Relaxed structures: Mo0.25W0.75Te2 on GaS

In the stack, the two sheets are strained by up to about 3% to share a cell.

The stack (Ga26Mo3S26Te24W9), relaxed in r2SCAN+rVV10:
88
Lattice="12.584 0 0 -6.292 10.898 0 0 0 25.9215" pbc="T T F"
S 7.256 0.282 6.963
S 3.873 1.12 6.964
S 0.486 1.956 6.965
S 9.678 2.793 6.964
S 6.292 3.632 6.967
S 2.908 4.473 6.963
S -0.483 5.306 6.963
S 8.711 6.143 6.964
S 5.326 6.985 6.964
S 1.938 7.828 6.963
S -1.456 8.663 6.963
S -4.84 9.499 6.965
S 4.355 10.341 6.965
Ga 0 0 8.082
Ga 9.192 0.838 8.082
Ga 5.806 1.678 8.083
Ga 2.423 2.519 8.081
Ga -0.969 3.35 8.079
Ga 8.228 4.189 8.083
Ga 4.843 5.031 8.082
Ga 1.454 5.87 8.075
Ga -1.936 6.703 8.076
Ga 7.263 7.542 8.082
Ga 3.875 8.384 8.08
Ga 0.48 9.223 8.077
Ga -2.905 10.063 8.081
Ga 9.19 0.837 10.517
Ga 5.805 1.68 10.517
Ga 2.426 2.519 10.514
Ga -0.969 3.344 10.512
Ga 8.229 4.185 10.516
Ga 4.848 5.034 10.514
Ga 1.458 5.872 10.504
Ga -1.939 6.7 10.508
Ga 7.262 7.542 10.518
Ga 3.877 8.386 10.514
Ga 0.475 9.227 10.509
Ga -2.909 10.065 10.517
Ga -6.292 10.897 10.517
S 7.252 0.28 11.636
S 3.873 1.12 11.641
S 0.491 1.957 11.632
S 9.682 2.789 11.638
S 6.294 3.634 11.639
S 2.91 4.479 11.624
S -0.478 5.304 11.614
S 8.714 6.14 11.633
S 5.324 6.989 11.637
S 1.93 7.831 11.618
S -1.46 8.657 11.625
S -4.84 9.498 11.639
S 4.353 10.342 11.637
Te 2.407 0.171 15.351
Te 8.702 0.171 15.358
Te -0.746 1.988 15.356
Te 5.555 1.985 15.353
Te 2.403 3.797 15.367
Te 8.695 3.807 15.355
Te -0.743 5.623 15.366
Te 5.553 5.613 15.354
Te -3.884 7.44 15.36
Te 2.413 7.43 15.364
Te 5.555 9.248 15.353
Te -0.731 9.257 15.36
Mo 0.31 0.17 17.121
W 6.599 0.174 17.125
W 3.46 1.977 17.124
W 9.748 1.993 17.123
W 0.299 3.801 17.127
Mo 6.601 3.802 17.124
W -2.837 5.616 17.126
W 3.462 5.621 17.127
Mo 0.312 7.437 17.128
W 6.595 7.434 17.121
W 3.461 9.247 17.123
W -2.832 9.259 17.122
Te 2.406 0.169 18.889
Te 8.701 0.17 18.886
Te -0.74 1.985 18.89
Te 5.553 1.986 18.891
Te 2.406 3.8 18.886
Te 8.698 3.803 18.891
Te -0.741 5.619 18.892
Te 5.554 5.619 18.891
Te -3.886 7.438 18.885
Te 2.41 7.435 18.892
Te -0.739 9.254 18.891
Te 5.554 9.251 18.888
